Relaxed structures from a DFT study of C on O's site next to Y on Hf's site in HfO2 (P21/c); at a 3-fold site of O

They can include metastable forms, forms that only their symmetry keeps from distorting, and reference structures, such as a clean host or a free molecule. Many lattices were held, and may come from another functional. Learned potentials proposed many of the starting structures, and made any amorphous part.

A supercell with the defect (1 C, 31 Hf, 63 O and 1 Y atoms, net moment 1 μB), relaxed in r2SCAN:
96
Lattice="1.7293 0 -10.4475 9.3624 0 5.2101 -5.1136 -10.3633 0.0068" pbc="T T T"
Hf -2.687 -10.275 -8.956
C -1.35 -8.597 -8.832
O -0.708 -5.926 -8.64
O 4.285 -0.887 -8.642
O 1.148 -9.017 -7.926
O 1.053 -3.815 -7.926
O 1.574 -6.482 -7.689
O 1.514 -1.329 -7.677
O -1.506 -9.12 -7.456
O 3.383 -4.257 -7.032
Hf 5.074 -5.377 -6.752
Hf 5.139 -0.212 -6.802
Hf -0.038 -5.367 -6.732
Hf 2.222 -7.993 -6.294
Hf 2.185 -2.791 -6.289
Hf 7.295 -2.81 -6.338
O 3.932 -6.913 -6.028
O -1.236 -6.841 -5.998
O 3.849 -1.577 -6.022
O 0.624 -9.106 -5.356
O 5.718 -3.881 -5.358
O 5.659 -9.193 -5.275
O 0.626 -3.916 -5.322
O 1.104 -6.44 -5.11
O 6.159 -6.361 -5.066
O 1.088 -1.252 -5.096
O 6.225 -1.24 -5.149
O -2.099 -8.774 -4.573
O 2.923 -8.622 -4.394
O 2.949 -3.457 -4.431
O 8.003 -3.423 -4.423
Hf -0.454 -7.562 -4.153
Hf 4.667 -2.354 -4.151
Hf 9.723 -2.406 -4.156
Hf 4.67 -7.558 -4.118
Hf -0.465 -2.389 -4.128
Hf -3.35 -10.159 -3.679
Hf 1.756 -10.146 -3.704
Hf 1.762 -4.969 -3.703
Hf 6.864 -4.943 -3.692
O -1.692 -6.145 -3.358
O 3.477 -6.052 -3.424
O 3.479 -0.904 -3.409
O 8.613 -0.842 -3.437
O 0.185 -9.031 -2.733
O 5.282 -9.039 -2.654
O 0.181 -3.868 -2.724
O 5.288 -3.834 -2.727
O 0.676 -6.522 -2.519
O 5.786 -6.496 -2.5
O 0.679 -1.361 -2.512
O 5.812 -1.339 -2.525
O -2.582 -9.554 -1.817
O 2.473 -9.512 -1.789
O 2.494 -4.328 -1.815
O 7.598 -4.296 -1.795
Hf -0.884 -5.427 -1.5
Hf 4.211 -5.392 -1.531
Hf 4.227 -0.218 -1.537
Hf 9.299 -0.208 -1.496
Hf 1.317 -7.975 -1.09
Hf 6.398 -7.931 -1.087
Hf 1.315 -2.825 -1.105
Hf 6.416 -2.808 -1.082
O 3.073 -6.925 -0.823
O 3.046 -1.742 -0.821
O 8.143 -1.736 -0.81
O -1.96 -6.905 -0.657
O -0.244 -9.092 -0.094
O 4.876 -9.093 -0.107
O -0.273 -3.929 -0.103
O 4.857 -3.941 -0.109
O 5.383 -6.456 0.093
O 0.376 -6.385 0.095
O 0.217 -1.335 0.071
O 5.354 -1.257 0.107
O 2.067 -8.63 0.806
O 2.067 -3.458 0.783
O 7.182 -3.482 0.809
Hf 3.78 -7.553 1.095
Hf 3.767 -2.358 1.069
Hf -1.207 -7.477 1.183
Hf 0.913 -10.136 1.509
Hf 5.993 -4.974 1.533
Hf 0.901 -4.929 1.525
O 2.584 -6.042 1.809
O 7.714 -0.89 1.785
O 4.4 -9.074 2.446
O 4.438 -3.813 2.488
O 4.866 -6.453 2.664
O 4.907 -1.309 2.709
O 1.66 -9.504 3.425
O 6.737 -4.344 3.43
Hf 8.471 -0.231 3.664
Y 5.558 -7.943 4.16
O 7.278 -1.736 4.389

A supercell with the defect (1 C, 31 Hf, 63 O and 1 Y atoms, net moment 1 μB), relaxed in HSE06:
96
Lattice="1.7293 0 -10.4475 9.3624 0 5.2101 -5.1136 -10.3633 0.0068" pbc="T T T"
Hf -2.688 -10.276 -8.955
C -1.337 -8.621 -8.842
O -0.72 -5.943 -8.618
O 4.274 -0.909 -8.617
O 1.157 -9.018 -7.932
O 1.064 -3.818 -7.935
O 1.562 -6.481 -7.683
O 1.505 -1.326 -7.67
O -1.5 -9.112 -7.473
O 3.393 -4.242 -7.051
Hf 5.069 -5.378 -6.753
Hf 5.136 -0.216 -6.8
Hf -0.043 -5.366 -6.731
Hf 2.225 -7.995 -6.295
Hf 2.191 -2.791 -6.292
Hf 7.299 -2.812 -6.339
O 3.92 -6.896 -6.01
O -1.246 -6.829 -5.983
O 3.844 -1.568 -6.006
O 0.635 -9.105 -5.363
O 5.729 -3.881 -5.366
O 5.674 -9.193 -5.28
O 0.637 -3.912 -5.331
O 1.091 -6.441 -5.102
O 6.152 -6.365 -5.063
O 1.078 -1.253 -5.09
O 6.215 -1.242 -5.142
O -2.093 -8.783 -4.588
O 2.96 -3.473 -4.45
O 2.934 -8.64 -4.413
O 8.016 -3.446 -4.443
Hf -0.459 -7.562 -4.153
Hf 4.663 -2.354 -4.152
Hf 9.718 -2.409 -4.157
Hf 4.664 -7.557 -4.12
Hf -0.469 -2.386 -4.128
Hf -3.345 -10.157 -3.68
Hf 1.76 -10.146 -3.703
Hf 1.765 -4.967 -3.704
Hf 6.866 -4.944 -3.693
O 3.466 -6.068 -3.408
O 3.468 -0.921 -3.393
O 8.602 -0.861 -3.419
O -1.7 -6.158 -3.343
O 0.196 -9.032 -2.742
O 5.291 -9.04 -2.659
O 0.194 -3.867 -2.732
O 5.299 -3.836 -2.735
O 0.666 -6.52 -2.512
O 5.775 -6.494 -2.495
O 0.668 -1.356 -2.503
O 5.801 -1.336 -2.518
O -2.567 -9.533 -1.838
O 2.485 -9.494 -1.808
O 2.506 -4.308 -1.835
O 7.609 -4.277 -1.812
Hf -0.888 -5.429 -1.5
Hf 4.205 -5.391 -1.533
Hf 4.221 -0.218 -1.539
Hf 9.296 -0.208 -1.496
Hf 1.322 -7.975 -1.089
Hf 6.398 -7.927 -1.085
Hf 1.318 -2.825 -1.105
Hf 6.42 -2.807 -1.081
O 3.063 -6.906 -0.804
O 3.031 -1.72 -0.8
O 8.131 -1.716 -0.79
O -1.972 -6.886 -0.641
O -0.232 -9.091 -0.103
O 4.885 -9.091 -0.114
O -0.262 -3.929 -0.112
O 4.869 -3.941 -0.118
O 5.376 -6.461 0.098
O 0.368 -6.389 0.102
O 0.206 -1.338 0.08
O 5.342 -1.259 0.115
O 2.08 -8.648 0.787
O 2.08 -3.478 0.763
O 7.193 -3.497 0.791
Hf 3.776 -7.553 1.095
Hf 3.761 -2.356 1.07
Hf -1.214 -7.473 1.186
Hf 0.916 -10.135 1.507
Hf 5.999 -4.973 1.533
Hf 0.907 -4.93 1.524
O 2.573 -6.061 1.828
O 7.703 -0.906 1.804
O 4.411 -9.074 2.44
O 4.449 -3.814 2.481
O 4.858 -6.45 2.669
O 4.898 -1.307 2.718
O 1.673 -9.485 3.406
O 6.748 -4.328 3.41
Hf 8.465 -0.23 3.665
Y 5.561 -7.941 4.156
O 7.266 -1.719 4.407

A supercell with the defect (1 C, 31 Hf, 63 O and 1 Y atoms, net moment 1 μB), relaxed in PBEsol:
96
Lattice="1.7293 0 -10.4475 9.3624 0 5.2101 -5.1136 -10.3633 0.0068" pbc="T T T"
Hf -2.694 -10.268 -8.958
C -1.346 -8.596 -8.822
O -0.712 -5.932 -8.639
O 4.283 -0.881 -8.641
O 1.142 -9.017 -7.923
O 1.052 -3.816 -7.925
O 1.575 -6.484 -7.691
O 1.514 -1.332 -7.68
O -1.497 -9.11 -7.468
O 3.384 -4.26 -7.033
Hf 5.077 -5.382 -6.752
Hf 5.142 -0.218 -6.799
Hf -0.036 -5.372 -6.732
Hf 2.221 -7.997 -6.293
Hf 2.184 -2.797 -6.29
Hf 7.295 -2.815 -6.337
O 3.932 -6.914 -6.026
O -1.238 -6.843 -5.998
O 3.849 -1.581 -6.022
O 0.626 -9.108 -5.352
O 5.72 -3.884 -5.354
O 5.661 -9.191 -5.278
O 0.627 -3.918 -5.321
O 6.226 -1.239 -5.15
O 1.103 -6.44 -5.112
O 6.161 -6.362 -5.07
O 1.088 -1.251 -5.099
O -2.097 -8.773 -4.575
O 2.928 -8.623 -4.395
O 2.952 -3.458 -4.431
O 8.007 -3.424 -4.424
Hf -0.452 -7.556 -4.153
Hf 9.727 -2.4 -4.156
Hf 4.67 -2.349 -4.151
Hf 4.677 -7.555 -4.117
Hf -0.463 -2.385 -4.128
Hf -3.352 -10.152 -3.679
Hf 1.754 -10.14 -3.703
Hf 1.761 -4.965 -3.703
Hf 6.86 -4.938 -3.693
O -1.693 -6.143 -3.358
O 3.477 -6.053 -3.423
O 3.477 -0.902 -3.41
O 8.613 -0.841 -3.435
O 0.185 -9.029 -2.731
O 5.28 -9.038 -2.651
O 0.182 -3.867 -2.722
O 5.288 -3.832 -2.724
O 0.676 -6.523 -2.522
O 5.787 -6.494 -2.502
O 0.679 -1.361 -2.515
O 5.81 -1.339 -2.526
O -2.582 -9.55 -1.819
O 2.475 -9.513 -1.789
O 2.496 -4.329 -1.815
O 7.6 -4.297 -1.796
Hf -0.882 -5.434 -1.5
Hf 4.212 -5.398 -1.531
Hf 4.227 -0.221 -1.537
Hf 9.301 -0.215 -1.495
Hf 1.314 -7.98 -1.091
Hf 6.393 -7.933 -1.086
Hf 1.312 -2.83 -1.106
Hf 6.412 -2.813 -1.082
O 3.072 -6.927 -0.821
O 3.043 -1.742 -0.821
O 8.141 -1.738 -0.809
O -1.965 -6.908 -0.658
O -0.243 -9.093 -0.092
O 4.876 -9.095 -0.104
O -0.273 -3.929 -0.102
O 4.856 -3.943 -0.106
O 5.383 -6.456 0.091
O 0.377 -6.383 0.089
O 0.217 -1.332 0.067
O 5.352 -1.256 0.106
O 2.067 -8.628 0.806
O 2.067 -3.456 0.783
O 7.183 -3.481 0.808
Hf 3.781 -7.55 1.097
Hf 3.767 -2.352 1.07
Hf -1.208 -7.475 1.182
Hf 0.909 -10.132 1.508
Hf 5.991 -4.969 1.533
Hf 0.898 -4.926 1.524
O 2.584 -6.042 1.81
O 7.712 -0.889 1.785
O 4.4 -9.072 2.45
O 4.438 -3.814 2.49
O 4.868 -6.459 2.666
O 4.907 -1.312 2.709
O 1.66 -9.504 3.422
O 6.739 -4.344 3.428
Hf 8.473 -0.235 3.663
Y 5.554 -7.948 4.163
O 7.276 -1.735 4.391

A supercell with the defect (1 C, 31 Hf, 63 O and 1 Y atoms, net moment 1 μB), relaxed in RPBE:
96
Lattice="1.7293 0 -10.4475 9.3624 0 5.2101 -5.1136 -10.3633 0.0068" pbc="T T T"
Hf 0.367 -2.401 -9.366
Hf -2.681 -10.265 -8.963
C -1.367 -8.563 -8.816
O -0.687 -5.897 -8.678
O 4.308 -0.846 -8.684
O 1.134 -9.014 -7.921
O 1.038 -3.807 -7.915
O 1.59 -6.486 -7.699
O 1.534 -1.328 -7.686
O -1.506 -9.113 -7.452
O 3.364 -4.288 -6.997
Hf 5.081 -5.379 -6.751
Hf 5.145 -0.21 -6.807
Hf -0.034 -5.369 -6.736
Hf 2.222 -7.992 -6.292
Hf 2.181 -2.791 -6.286
Hf 7.293 -2.81 -6.335
O 3.958 -6.949 -6.062
O -1.224 -6.858 -6.017
O 3.856 -1.586 -6.049
O 5.647 -9.188 -5.275
O 0.611 -9.11 -5.349
O 0.612 -3.923 -5.313
O 5.702 -3.885 -5.347
O 6.24 -1.235 -5.16
O 1.119 -6.437 -5.122
O 6.179 -6.361 -5.073
O 1.101 -1.247 -5.104
O -2.109 -8.761 -4.552
O 2.903 -8.587 -4.358
O 2.929 -3.424 -4.396
O 7.978 -3.381 -4.384
Hf -0.449 -7.56 -4.154
Hf 4.68 -7.56 -4.116
Hf -0.461 -2.393 -4.129
Hf 4.671 -2.35 -4.15
Hf -3.356 -10.158 -3.672
Hf 1.753 -10.145 -3.704
Hf 1.76 -4.971 -3.702
Hf 6.861 -4.942 -3.691
O 3.501 -6.018 -3.459
O 8.638 -0.804 -3.47
O -1.681 -6.126 -3.379
O 3.497 -0.871 -3.433
O 0.169 -9.028 -2.723
O 0.162 -3.869 -2.715
O 5.271 -3.829 -2.716
O 5.269 -9.035 -2.643
O 0.69 -6.527 -2.531
O 5.799 -6.496 -2.505
O 0.694 -1.369 -2.522
O 5.828 -1.343 -2.534
O -2.612 -9.586 -1.774
O 2.447 -9.55 -1.752
O 2.469 -4.367 -1.78
O 7.577 -4.332 -1.764
Hf -0.884 -5.432 -1.498
Hf 4.213 -5.394 -1.53
Hf 4.228 -0.217 -1.535
Hf 9.301 -0.211 -1.496
Hf 1.313 -7.976 -1.091
Hf 6.393 -7.933 -1.084
Hf 1.311 -2.829 -1.105
Hf 6.411 -2.81 -1.082
O 3.095 -6.964 -0.858
O 3.071 -1.782 -0.856
O 8.168 -1.778 -0.847
O -1.946 -6.948 -0.69
O -0.26 -9.097 -0.085
O 4.863 -9.099 -0.095
O -0.29 -3.932 -0.092
O 4.841 -3.946 -0.098
O 5.393 -6.451 0.09
O 0.388 -6.377 0.082
O 0.232 -1.325 0.057
O 5.369 -1.254 0.097
O 2.041 -8.592 0.842
O 7.16 -3.452 0.844
O 2.041 -3.42 0.82
Hf 3.782 -7.553 1.098
Hf 3.771 -2.359 1.066
Hf -1.21 -7.486 1.174
Hf 0.91 -10.137 1.507
Hf 5.988 -4.975 1.538
Hf 0.894 -4.928 1.528
O 7.74 -0.854 1.747
O 2.61 -6.004 1.775
O 4.388 -9.067 2.46
O 4.421 -3.812 2.499
O 4.882 -6.469 2.665
O 4.921 -1.316 2.699
O 1.634 -9.543 3.46
O 6.711 -4.381 3.47
Hf 8.476 -0.231 3.662
Y 5.553 -7.949 4.168
O 7.302 -1.772 4.354
